Relaxed point defects in Fe2Co5Ga (Pbam)

Each is one defect in a periodic cell, named by the atoms that it adds and removes. Nearby atoms may have rearranged, and its site needn't be the most stable one. Unless it was free, the lattice is the bulk crystal's, which may come from another functional.

One Fe vacancy (Co60Fe23Ga12, net moment 166.9 μB), relaxed in r2SCAN:
95
Lattice="-9.7372 0 0 4.8686 9.5864 0 0 0 -11.7681" pbc="T T T"
Ga -2.527 9.505 -9.925
Co -4.933 0.013 -9.817
Ga -2.483 0.012 -9.816
Co -0.047 0.037 -9.802
Co -7.961 2.409 -9.814
Co -5.524 2.396 -9.807
Co -0.671 2.384 -9.818
Co -3.104 2.456 -9.818
Co -7.266 4.786 -9.808
Ga -4.83 4.841 -9.807
Co -2.398 4.825 -9.815
Ga 0.035 4.805 -9.815
Co -1.73 7.162 -9.781
Co 0.695 7.228 -9.812
Co 3.119 7.184 -9.814
Co -4.176 7.272 -9.822
Co -6.463 1.189 -7.883
Fe -4.06 1.203 -7.853
Co -1.584 1.21 -7.85
Co -3.926 3.635 -7.852
Fe -1.526 3.64 -7.852
Co 0.945 3.617 -7.86
Fe -8.915 1.196 -7.843
Fe -6.389 3.628 -7.846
Co -5.718 6.005 -7.843
Fe -3.25 6.005 -7.846
Co -0.843 5.994 -7.84
Fe 1.623 5.99 -7.848
Co -3.362 8.438 -7.85
Fe -0.908 8.433 -7.844
Co 1.496 8.421 -7.849
Fe 3.962 8.434 -7.846
Ga -7.338 0.03 -5.884
Co -4.909 0.018 -5.884
Ga -2.476 0.022 -5.884
Co -0.042 0.02 -5.884
Co -7.987 2.444 -5.884
Co -5.547 2.384 -5.884
Co -0.682 2.39 -5.884
Co -3.119 2.45 -5.884
Co -7.255 4.806 -5.884
Ga -4.821 4.81 -5.884
Co -2.385 4.815 -5.884
Ga 0.052 4.797 -5.884
Co -1.759 7.192 -5.884
Co 0.681 7.238 -5.884
Co 3.111 7.185 -5.884
Co -4.183 7.25 -5.884
Fe -8.915 1.196 -3.925
Co -6.463 1.189 -3.885
Fe -4.06 1.203 -3.915
Co -1.584 1.21 -3.918
Fe -6.389 3.628 -3.922
Co -3.926 3.635 -3.916
Fe -1.526 3.64 -3.917
Co 0.945 3.617 -3.908
Co -5.718 6.005 -3.925
Fe -3.25 6.005 -3.922
Co -0.843 5.994 -3.928
Fe 1.623 5.99 -3.92
Co -3.362 8.438 -3.918
Fe -0.908 8.433 -3.925
Co 1.496 8.421 -3.919
Fe 3.962 8.434 -3.922
Co -4.933 0.013 -1.951
Ga -2.483 0.012 -1.953
Co -0.047 0.037 -1.967
Co -7.961 2.409 -1.954
Co -5.524 2.396 -1.961
Co -3.104 2.456 -1.95
Co -7.266 4.786 -1.96
Ga -4.83 4.841 -1.962
Co -2.398 4.825 -1.953
Ga 0.035 4.805 -1.953
Co -1.73 7.162 -1.987
Co 0.695 7.228 -1.956
Co 3.119 7.184 -1.954
Co -0.671 2.384 -1.95
Co -4.176 7.272 -1.946
Ga -2.527 9.505 -1.844
Co -8.88 1.167 0
Co -6.437 1.223 0
Fe -4.027 1.213 0
Co -1.536 1.179 0
Fe -6.392 3.638 0
Fe -1.554 3.637 0
Co 0.926 3.571 0
Co -3.942 3.665 0
Co -5.74 6.002 0
Co -0.874 5.998 0
Fe 1.599 5.963 0
Fe -3.273 6.092 0
Fe -0.911 8.419 0
Co 1.513 8.4 0
Fe 4.121 8.401 0

One Co vacancy (Co59Fe24Ga12, net moment 172.8 μB), relaxed in r2SCAN:
95
Lattice="-9.7372 0 0 4.8686 9.5864 0 0 0 -11.7681" pbc="T T T"
Fe 0.519 1.185 -11.759
Co -6.756 1.255 -11.764
Co -1.881 1.256 -11.76
Co -3.567 3.526 -11.761
Fe -6.009 3.611 -11.764
Fe -1.135 3.617 -11.763
Fe -2.977 5.963 -11.766
Co 1.094 8.29 -11.752
Fe 3.527 8.395 -11.754
Fe -4.36 1.145 -11.742
Co 1.29 3.565 -11.734
Fe -1.312 8.378 -11.737
Co -5.186 2.397 -9.807
Co -2.741 2.438 -9.807
Co -0.299 2.436 -9.807
Co -7.622 2.456 -9.807
Co -6.89 4.737 -9.807
Co -1.984 4.733 -9.807
Ga -4.436 4.785 -9.807
Ga 0.417 5.071 -9.807
Co -2.122 7.145 -9.807
Co 2.771 7.149 -9.807
Co -4.568 7.274 -9.807
Ga -2.904 9.539 -9.807
Co -0.485 9.53 -9.807
Ga 1.93 9.503 -9.807
Co 4.38 9.558 -9.807
Fe -4.36 1.145 -7.872
Fe 0.519 1.185 -7.854
Co -1.881 1.256 -7.853
Co -3.567 3.526 -7.853
Fe -1.135 3.617 -7.851
Co 1.29 3.565 -7.88
Co 1.094 8.29 -7.861
Fe -1.312 8.378 -7.877
Fe 3.527 8.395 -7.86
Co -6.756 1.255 -7.849
Fe -6.009 3.611 -7.85
Co -5.445 6.04 -7.829
Fe -2.977 5.963 -7.848
Co -0.603 6.015 -7.768
Fe 1.886 5.982 -7.832
Co -3.772 8.331 -7.842
Co -5.183 2.381 -5.893
Co -2.752 2.447 -5.89
Co -0.317 2.389 -5.889
Co -7.623 2.47 -5.902
Co -6.845 4.734 -5.878
Co -1.983 4.725 -5.874
Ga -4.414 4.765 -5.884
Ga 0.457 4.766 -5.877
Co -2.163 7.184 -5.882
Co 2.716 7.18 -5.88
Co -4.59 7.252 -5.885
Co 0.276 7.257 -5.894
Co -0.494 9.523 -5.896
Ga 1.934 9.548 -5.908
Co 4.372 9.53 -5.891
Ga -2.926 9.571 -5.887
Fe -4.362 1.162 -3.923
Co -1.89 1.245 -3.923
Fe 0.51 1.174 -3.923
Co -6.759 1.254 -3.923
Co -3.565 3.521 -3.923
Co 1.307 3.528 -3.923
Fe -6.001 3.599 -3.923
Fe -1.137 3.6 -3.923
Co -5.461 6.046 -3.923
Fe -2.989 5.965 -3.923
Co -0.596 6.046 -3.923
Fe 1.878 5.969 -3.923
Co -3.777 8.332 -3.923
Co 1.093 8.33 -3.923
Fe -1.336 8.405 -3.923
Fe 3.532 8.403 -3.923
Co -5.183 2.381 -1.952
Co -2.752 2.447 -1.955
Co -0.317 2.389 -1.957
Co -6.845 4.734 -1.968
Co -1.983 4.725 -1.971
Ga -4.414 4.765 -1.962
Ga 0.457 4.766 -1.968
Co -2.163 7.184 -1.964
Co 2.716 7.18 -1.966
Co -4.59 7.252 -1.961
Co 0.276 7.257 -1.951
Co 4.372 9.53 -1.954
Ga -2.926 9.571 -1.959
Co -7.623 2.47 -1.943
Co -0.494 9.523 -1.949
Ga 1.934 9.548 -1.938
Co -0.603 6.015 -0.077
Co -5.445 6.04 -0.017
Fe 1.886 5.982 -0.014
Co -3.772 8.331 -0.003

One Ga vacancy (Co60Fe24Ga11, net moment 170.5 μB), relaxed in r2SCAN:
95
Lattice="-9.7372 0 0 4.8686 9.5864 0 0 0 -11.7681" pbc="T T T"
Fe -4.036 1.154 -11.764
Co -1.566 1.199 -11.762
Fe -8.907 1.299 -11.761
Fe -6.551 3.596 -11.764
Co -3.946 3.594 -11.766
Fe -3.269 5.988 -11.766
Co -3.368 8.443 -11.767
Co 1.499 8.361 -11.765
Fe 3.977 8.424 -11.763
Co -0.855 5.961 -11.728
Co 0.052 4.756 -9.856
Ga -7.339 0.029 -9.808
Co -0.035 0.042 -9.815
Co -5.544 2.368 -9.814
Co -3.124 2.429 -9.814
Co -0.669 2.44 -9.794
Co -7.981 2.47 -9.831
Ga -4.843 4.793 -9.818
Co -2.354 4.78 -9.815
Co 2.408 4.808 -9.802
Co -4.202 7.243 -9.816
Co -1.773 7.163 -9.808
Co 0.676 7.151 -9.812
Co 3.106 7.164 -9.815
Co -0.035 9.554 -9.805
Ga 2.399 9.582 -9.815
Fe -8.904 1.218 -7.856
Fe -4.043 1.181 -7.854
Co -1.575 1.192 -7.855
Fe -6.42 3.616 -7.851
Co -3.95 3.617 -7.854
Co 0.898 3.658 -7.875
Co -0.819 5.929 -7.915
Co -5.712 5.986 -7.852
Fe -3.236 5.987 -7.853
Co -3.375 8.418 -7.853
Co 1.494 8.4 -7.857
Fe 3.963 8.425 -7.857
Co -6.438 1.188 -7.846
Fe -1.557 3.615 -7.833
Fe 1.634 5.992 -7.836
Fe -0.911 8.385 -7.845
Ga -7.344 0.005 -5.887
Co -4.909 0 -5.887
Co -0.04 0.013 -5.889
Co -7.992 2.442 -5.886
Co -5.547 2.377 -5.89
Co -3.117 2.431 -5.888
Co -0.675 2.386 -5.888
Co -7.264 4.799 -5.886
Ga -4.829 4.802 -5.885
Co -2.394 4.802 -5.885
Ga 0.033 4.811 -5.879
Co -4.182 7.235 -5.884
Co -1.755 7.169 -5.875
Co 0.674 7.222 -5.889
Co 3.117 7.175 -5.887
Ga 2.392 9.585 -5.892
Fe -8.922 1.198 -3.917
Co -6.453 1.196 -3.925
Fe -4.058 1.182 -3.922
Co -1.591 1.188 -3.93
Fe -6.391 3.624 -3.931
Co -3.927 3.614 -3.921
Fe -1.524 3.626 -3.926
Co 0.931 3.631 -3.924
Co -5.715 5.99 -3.922
Fe -3.244 5.983 -3.913
Co -0.84 5.968 -3.883
Fe 1.618 5.981 -3.926
Co -3.374 8.416 -3.917
Fe -0.909 8.412 -3.922
Co 1.496 8.402 -3.916
Fe 3.963 8.422 -3.918
Ga -7.342 0.03 -1.958
Co -0.037 0.016 -1.95
Co -5.555 2.377 -1.955
Co -3.131 2.426 -1.954
Co -0.707 2.353 -1.99
Co -7.247 4.801 -1.982
Ga -4.817 4.792 -1.955
Co -4.194 7.236 -1.95
Co -1.771 7.176 -1.958
Co 0.663 7.187 -1.954
Co 3.107 7.165 -1.954
Co -0.036 9.57 -1.961
Ga 2.398 9.585 -1.952
Co -7.994 2.463 -1.947
Ga 0.093 4.694 -1.851
Co -2.367 4.791 -1.948
Co -6.431 1.193 -0.001
Fe -1.503 3.614 0.001
Fe 1.603 5.924 -0.012
Co -5.745 5.966 0
Fe -0.909 8.398 0.001
